Relaxed structures: AgAlSiTe4

In AgAlSiTe4, every Te atom was replaced by O, S or Se. Each began in the structure of AgAlSiTe4, and the atoms and the lattice relaxed within its symmetry.

AgAlSiTe4 (I-4), relaxed in r2SCAN+rVV10:
{"group": "I-4", "cell": {"a": 6.101, "c": 11.412}, "sites": [["Ag", "2a", 0, 0, 0], ["Al", "2d", 0, 0.5, 0.75], ["Si", "2b", 0, 0, 0.5], ["Te", "8g", 0.2168, 0.2474, 0.3648]]}

AgAlSiO4 (I-4), relaxed in r2SCAN:
{"group": "I-4", "cell": {"a": 4.922, "c": 7.741}, "sites": [["Ag", "2a", 0, 0, 0], ["Al", "2d", 0, 0.5, 0.75], ["O", "8g", 0.1276, 0.7602, 0.6199], ["Si", "2b", 0, 0, 0.5]]}

AgAlSiO4 (I-4), relaxed in PBEsol:
{"group": "I-4", "cell": {"a": 4.876, "c": 7.815}, "sites": [["Ag", "2a", 0, 0, 0], ["Al", "2d", 0, 0.5, 0.75], ["O", "8g", 0.135, 0.7602, 0.6197], ["Si", "2b", 0, 0, 0.5]]}

AgAlSiO4 (I-4), relaxed in r2SCAN+rVV10:
{"group": "I-4", "cell": {"a": 4.9, "c": 7.701}, "sites": [["Ag", "2a", 0, 0, 0], ["Al", "2d", 0, 0.5, 0.75], ["O", "8g", 0.1312, 0.7611, 0.6205], ["Si", "2b", 0, 0, 0.5]]}

AgAlSiS4 (I-4), relaxed in r2SCAN:
{"group": "I-4", "cell": {"a": 5.585, "c": 9.626}, "sites": [["Ag", "2a", 0, 0, 0], ["Al", "2d", 0, 0.5, 0.75], ["S", "8g", 0.2138, 0.7775, 0.6313], ["Si", "2b", 0, 0, 0.5]]}

AgAlSiS4 (I-4), relaxed in PBEsol:
{"group": "I-4", "cell": {"a": 5.447, "c": 9.724}, "sites": [["Ag", "2a", 0, 0, 0], ["Al", "2d", 0, 0.5, 0.75], ["S", "8g", 0.2183, 0.2254, 0.3672], ["Si", "2b", 0, 0, 0.5]]}

AgAlSiS4 (I-4), relaxed in r2SCAN+rVV10:
{"group": "I-4", "cell": {"a": 5.536, "c": 9.589}, "sites": [["Ag", "2a", 0, 0, 0], ["Al", "2d", 0, 0.5, 0.75], ["S", "8g", 0.218, 0.7801, 0.6326], ["Si", "2b", 0, 0, 0.5]]}

AgAlSiSe4 (I-4), relaxed in r2SCAN+rVV10:
{"group": "I-4", "cell": {"a": 5.763, "c": 10.192}, "sites": [["Ag", "2a", 0, 0, 0], ["Al", "2d", 0, 0.5, 0.75], ["Se", "8g", 0.2166, 0.2306, 0.3646], ["Si", "2b", 0, 0, 0.5]]}
